Relaxed surfaces of Pt4Zn3Ga (I4/mmm)

Miller indices refer to the conventional cell with roughly a = 4.1 Å, c = 14.2 Å. A slab's termination, or an adsorbate's site, needn't be the most stable one. Unless it was free, the lattice is the bulk crystal's, which may come from another functional.

A (114) slab (4 Ga, 16 Pt and 12 Zn atoms), relaxed in r2SCAN:
32
Lattice="5.6842 0 0 2.8421 9.0689 0 0 0 20.8907" pbc="T T F"
Ga 2.841 0.291 7.035
Zn 5.684 0.298 6.968
Zn 2.842 4.794 7.008
Zn 5.684 4.799 7.037
Pt 1.428 2.528 7.234
Pt 4.257 2.527 7.233
Pt 4.263 7.138 7.262
Pt 7.107 7.138 7.262
Pt 1.416 0.501 9.345
Pt 4.268 0.501 9.346
Pt 4.267 5.073 9.323
Pt 7.101 5.073 9.323
Zn 2.842 2.808 9.38
Zn 5.684 2.778 9.355
Ga 2.842 7.346 9.369
Zn 5.684 7.339 9.398
Zn 2.842 0.917 11.51
Zn 5.684 0.946 11.536
Pt 1.417 3.224 11.545
Pt 4.268 3.224 11.545
Ga 5.684 5.447 11.522
Zn 2.842 5.454 11.493
Pt 4.26 7.72 11.568
Pt 7.109 7.721 11.568
Pt 4.263 5.656 13.629
Pt 7.103 5.656 13.629
Pt 1.427 1.197 13.658
Pt 4.256 1.197 13.657
Ga 2.843 3.434 13.855
Zn 5.684 3.426 13.923
Zn 2.842 7.995 13.854
Zn 5.684 8 13.883

A (114) slab with H added as an adsorbate (8 Ga, 1 H, 32 Pt and 24 Zn atoms), relaxed in r2SCAN with the first 32 atoms held:
65
Lattice="2.8421 9.0689 0 -11.3683 0 0 0 0 20.8907" pbc="T T F"
Zn -5.684 0.298 5.718
Zn 0 0.298 5.718
Ga -8.528 0.291 5.785
Ga -2.843 0.291 5.785
Zn -8.527 4.794 5.758
Zn -5.684 4.799 5.787
Zn -2.842 4.794 5.758
Zn 0 4.799 5.787
Pt -9.94 2.528 5.984
Pt -7.111 2.527 5.983
Pt -4.256 2.528 5.984
Pt -1.427 2.527 5.983
Pt -7.105 7.138 6.012
Pt -4.261 7.138 6.012
Pt -1.421 7.138 6.012
Pt 1.423 7.138 6.012
Pt -9.952 0.501 8.095
Pt -7.101 0.501 8.096
Pt -4.268 0.501 8.095
Pt -1.417 0.501 8.096
Zn -8.526 2.808 8.13
Zn -5.684 2.778 8.105
Zn -2.842 2.808 8.13
Zn 0 2.778 8.105
Pt -7.102 5.073 8.073
Pt -4.267 5.073 8.073
Pt -1.418 5.073 8.073
Pt 1.417 5.073 8.073
Ga -8.526 7.346 8.119
Zn -5.684 7.339 8.148
Ga -2.842 7.346 8.119
Zn 0 7.339 8.148
Zn -8.533 5.465 10.242
Zn -2.834 5.473 10.24
Zn -8.526 0.934 10.269
Zn -2.841 0.939 10.263
Zn -5.675 0.969 10.284
Zn 0.005 0.961 10.3
Pt -9.94 3.188 10.31
Pt -1.407 3.239 10.302
Pt -7.095 3.251 10.308
Pt -4.262 3.255 10.302
Ga -5.679 5.467 10.268
Ga 0.012 5.451 10.272
Pt -4.252 7.75 10.316
Pt -1.42 7.742 10.313
Pt 1.427 7.75 10.314
Pt -7.106 7.751 10.326
Pt -7.09 1.257 12.406
Pt -4.25 1.257 12.409
Pt -1.44 1.253 12.419
Pt -7.1 5.724 12.377
Pt -4.256 5.707 12.378
Pt -1.413 5.714 12.374
Pt 1.423 5.715 12.382
Pt -9.937 1.3 12.504
Ga -8.519 3.516 12.617
Ga -2.841 3.499 12.607
Zn -8.55 8.04 12.571
Zn -5.648 8.041 12.59
Zn -2.824 8.053 12.6
Zn -0.011 8.057 12.629
Zn -5.677 3.491 12.678
Zn -0.009 3.502 12.688
H -9.962 0.649 13.95

A (114) slab with H added as an adsorbate (8 Ga, 1 H, 32 Pt and 24 Zn atoms), relaxed in r2SCAN with the first 32 atoms held:
65
Lattice="2.8421 9.0689 0 -11.3683 0 0 0 0 20.8907" pbc="T T F"
Zn -5.684 0.298 5.718
Zn 0 0.298 5.718
Ga -8.528 0.291 5.785
Ga -2.843 0.291 5.785
Zn -8.527 4.794 5.758
Zn -5.684 4.799 5.787
Zn -2.842 4.794 5.758
Zn 0 4.799 5.787
Pt -9.94 2.528 5.984
Pt -7.111 2.527 5.983
Pt -4.256 2.528 5.984
Pt -1.427 2.527 5.983
Pt -7.105 7.138 6.012
Pt -4.261 7.138 6.012
Pt -1.421 7.138 6.012
Pt 1.423 7.138 6.012
Pt -9.952 0.501 8.095
Pt -7.101 0.501 8.096
Pt -4.268 0.501 8.095
Pt -1.417 0.501 8.096
Zn -8.526 2.808 8.13
Zn -5.684 2.778 8.105
Zn -2.842 2.808 8.13
Zn 0 2.778 8.105
Pt -7.102 5.073 8.073
Pt -4.267 5.073 8.073
Pt -1.418 5.073 8.073
Pt 1.417 5.073 8.073
Ga -8.526 7.346 8.119
Zn -5.684 7.339 8.148
Ga -2.842 7.346 8.119
Zn 0 7.339 8.148
Zn -8.525 5.464 10.24
Zn -2.837 5.462 10.241
Zn -8.536 0.933 10.264
Zn -2.826 0.925 10.264
Zn -5.68 0.961 10.28
Zn 0.004 0.968 10.321
Pt -9.95 3.224 10.308
Pt -7.094 3.243 10.301
Pt -4.263 3.237 10.3
Pt -1.414 3.215 10.301
Ga -5.677 5.463 10.269
Ga -0.002 5.457 10.269
Pt -7.107 7.75 10.328
Pt -4.255 7.741 10.322
Pt -1.424 7.74 10.318
Pt 1.432 7.748 10.326
Pt -7.12 1.217 12.392
Pt -4.234 1.219 12.392
Pt -7.092 5.655 12.376
Pt -4.255 5.677 12.375
Pt -1.416 5.687 12.376
Pt 1.419 5.665 12.376
Pt -9.925 1.22 12.492
Pt -1.431 1.217 12.494
Ga -8.517 3.46 12.627
Ga -2.84 3.467 12.621
Zn -0.003 3.473 12.649
Zn -8.52 7.904 12.577
Zn -5.662 8.007 12.643
Zn -2.836 8.023 12.605
Zn -0.014 8.007 12.641
Zn -5.672 3.438 12.674
H 0.01 0.872 13.474

A (114) slab with S added as an adsorbate (8 Ga, 32 Pt, 1 S and 24 Zn atoms), relaxed in r2SCAN with the first 32 atoms held:
65
Lattice="2.8421 9.0689 0 -11.3683 0 0 0 0 20.8907" pbc="T T F"
Zn -5.684 0.298 5.718
Zn 0 0.298 5.718
Ga -8.528 0.291 5.785
Ga -2.843 0.291 5.785
Zn -8.527 4.794 5.758
Zn -5.684 4.799 5.787
Zn -2.842 4.794 5.758
Zn 0 4.799 5.787
Pt -9.94 2.528 5.984
Pt -7.111 2.527 5.983
Pt -4.256 2.528 5.984
Pt -1.427 2.527 5.983
Pt -7.105 7.138 6.012
Pt -4.261 7.138 6.012
Pt -1.421 7.138 6.012
Pt 1.423 7.138 6.012
Pt -9.952 0.501 8.095
Pt -7.101 0.501 8.096
Pt -4.268 0.501 8.095
Pt -1.417 0.501 8.096
Zn -8.526 2.808 8.13
Zn -5.684 2.778 8.105
Zn -2.842 2.808 8.13
Zn 0 2.778 8.105
Pt -7.102 5.073 8.073
Pt -4.267 5.073 8.073
Pt -1.418 5.073 8.073
Pt 1.417 5.073 8.073
Ga -8.526 7.346 8.119
Zn -5.684 7.339 8.148
Ga -2.842 7.346 8.119
Zn 0 7.339 8.148
Zn -8.527 5.478 10.239
Zn -2.835 5.47 10.226
Zn -8.549 0.92 10.285
Zn -2.848 0.938 10.257
Zn -5.675 0.956 10.284
Zn 0.031 0.958 10.31
Pt -9.948 3.237 10.305
Pt -7.105 3.213 10.273
Pt -4.264 3.245 10.304
Pt -1.405 3.23 10.283
Ga -5.687 5.453 10.257
Ga 0.001 5.47 10.26
Pt -1.423 7.738 10.298
Pt 1.451 7.777 10.35
Pt -7.102 7.736 10.355
Pt -4.276 7.753 10.352
Pt -4.254 1.213 12.421
Pt -7.09 1.277 12.393
Pt -1.448 1.27 12.393
Pt -7.083 5.631 12.363
Pt -4.244 5.645 12.361
Pt -1.431 5.731 12.369
Pt 1.407 5.698 12.373
Pt -9.939 1.496 12.476
Ga -2.834 3.466 12.606
Ga -8.499 3.552 12.602
Zn -2.814 8.04 12.596
Zn -0.022 8.042 12.626
Zn -5.653 3.444 12.688
Zn -0.069 3.56 12.692
Zn -8.615 7.913 12.684
Zn -5.551 7.891 12.717
S -7.087 8.9 14.11

A (114) slab with S added as an adsorbate (8 Ga, 32 Pt, 1 S and 24 Zn atoms), relaxed in r2SCAN with the first 32 atoms held:
65
Lattice="2.8421 9.0689 0 -11.3683 0 0 0 0 20.8907" pbc="T T F"
Zn -5.684 0.298 5.718
Zn 0 0.298 5.718
Ga -8.528 0.291 5.785
Ga -2.843 0.291 5.785
Zn -8.527 4.794 5.758
Zn -5.684 4.799 5.787
Zn -2.842 4.794 5.758
Zn 0 4.799 5.787
Pt -9.94 2.528 5.984
Pt -7.111 2.527 5.983
Pt -4.256 2.528 5.984
Pt -1.427 2.527 5.983
Pt -7.105 7.138 6.012
Pt -4.261 7.138 6.012
Pt -1.421 7.138 6.012
Pt 1.423 7.138 6.012
Pt -9.952 0.501 8.095
Pt -7.101 0.501 8.096
Pt -4.268 0.501 8.095
Pt -1.417 0.501 8.096
Zn -8.526 2.808 8.13
Zn -5.684 2.778 8.105
Zn -2.842 2.808 8.13
Zn 0 2.778 8.105
Pt -7.102 5.073 8.073
Pt -4.267 5.073 8.073
Pt -1.418 5.073 8.073
Pt 1.417 5.073 8.073
Ga -8.526 7.346 8.119
Zn -5.684 7.339 8.148
Ga -2.842 7.346 8.119
Zn 0 7.339 8.148
Zn -8.524 5.474 10.233
Ga -5.665 5.466 10.245
Zn -2.839 5.474 10.234
Ga -0.012 5.452 10.249
Zn -8.548 0.943 10.284
Zn -2.82 0.938 10.277
Zn -5.687 0.971 10.29
Zn 0.003 0.963 10.343
Pt -9.938 3.218 10.303
Pt -7.09 3.248 10.302
Pt -4.269 3.241 10.298
Pt -1.433 3.212 10.294
Pt -4.259 7.755 10.305
Pt -1.422 7.758 10.301
Pt 1.439 7.762 10.348
Pt -7.111 7.76 10.352
Pt -7.118 1.246 12.417
Pt -4.246 1.241 12.411
Pt -7.055 5.627 12.357
Pt -4.256 5.728 12.372
Pt 1.399 5.667 12.354
Pt -1.429 5.759 12.369
Pt -9.945 1.411 12.531
Pt -1.438 1.421 12.519
Ga -8.493 3.516 12.621
Ga -2.873 3.567 12.62
Zn -5.639 8.049 12.589
Zn -0.031 8.046 12.586
Zn -2.845 8.066 12.605
Zn -5.651 3.45 12.683
Zn -0.033 3.591 12.673
Zn -8.495 7.725 12.669
S -0.022 0.42 14.103

A (114) slab with S added as an adsorbate (8 Ga, 32 Pt, 1 S and 24 Zn atoms), relaxed in r2SCAN with the first 32 atoms held:
65
Lattice="2.8421 9.0689 0 -11.3683 0 0 0 0 20.8907" pbc="T T F"
Zn -5.684 0.298 5.718
Zn 0 0.298 5.718
Ga -8.528 0.291 5.785
Ga -2.843 0.291 5.785
Zn -8.527 4.794 5.758
Zn -5.684 4.799 5.787
Zn -2.842 4.794 5.758
Zn 0 4.799 5.787
Pt -9.94 2.528 5.984
Pt -7.111 2.527 5.983
Pt -4.256 2.528 5.984
Pt -1.427 2.527 5.983
Pt -7.105 7.138 6.012
Pt -4.261 7.138 6.012
Pt -1.421 7.138 6.012
Pt 1.423 7.138 6.012
Pt -9.952 0.501 8.095
Pt -7.101 0.501 8.096
Pt -4.268 0.501 8.095
Pt -1.417 0.501 8.096
Zn -8.526 2.808 8.13
Zn -5.684 2.778 8.105
Zn -2.842 2.808 8.13
Zn 0 2.778 8.105
Pt -7.102 5.073 8.073
Pt -4.267 5.073 8.073
Pt -1.418 5.073 8.073
Pt 1.417 5.073 8.073
Ga -8.526 7.346 8.119
Zn -5.684 7.339 8.148
Ga -2.842 7.346 8.119
Zn 0 7.339 8.148
Zn -8.525 0.941 10.25
Zn -2.837 0.932 10.249
Zn 0.026 0.979 10.248
Zn -8.53 5.482 10.244
Zn -5.702 0.969 10.255
Pt -9.953 3.261 10.285
Pt -7.094 3.262 10.286
Ga -5.674 5.476 10.275
Zn -2.839 5.475 10.298
Ga -0.011 5.485 10.286
Pt -7.111 7.741 10.32
Pt -4.277 7.719 10.302
Pt -1.415 7.729 10.318
Pt 1.439 7.752 10.333
Pt -4.249 3.278 10.361
Pt -1.421 3.273 10.355
Pt -4.305 1.122 12.382
Pt -1.346 1.081 12.384
Pt -9.928 1.232 12.396
Pt -7.122 1.264 12.396
Pt -7.101 5.665 12.385
Pt 1.416 5.671 12.391
Pt -4.283 5.894 12.463
Pt -1.421 5.883 12.474
Ga -2.808 3.062 12.605
Zn -5.693 3.449 12.611
Zn 0.026 3.442 12.612
Ga -8.535 3.472 12.615
Zn -8.474 7.951 12.629
Zn -5.719 8.097 12.649
Zn -2.899 8.102 12.613
Zn 0.038 8.027 12.667
S -2.864 4.835 14.034
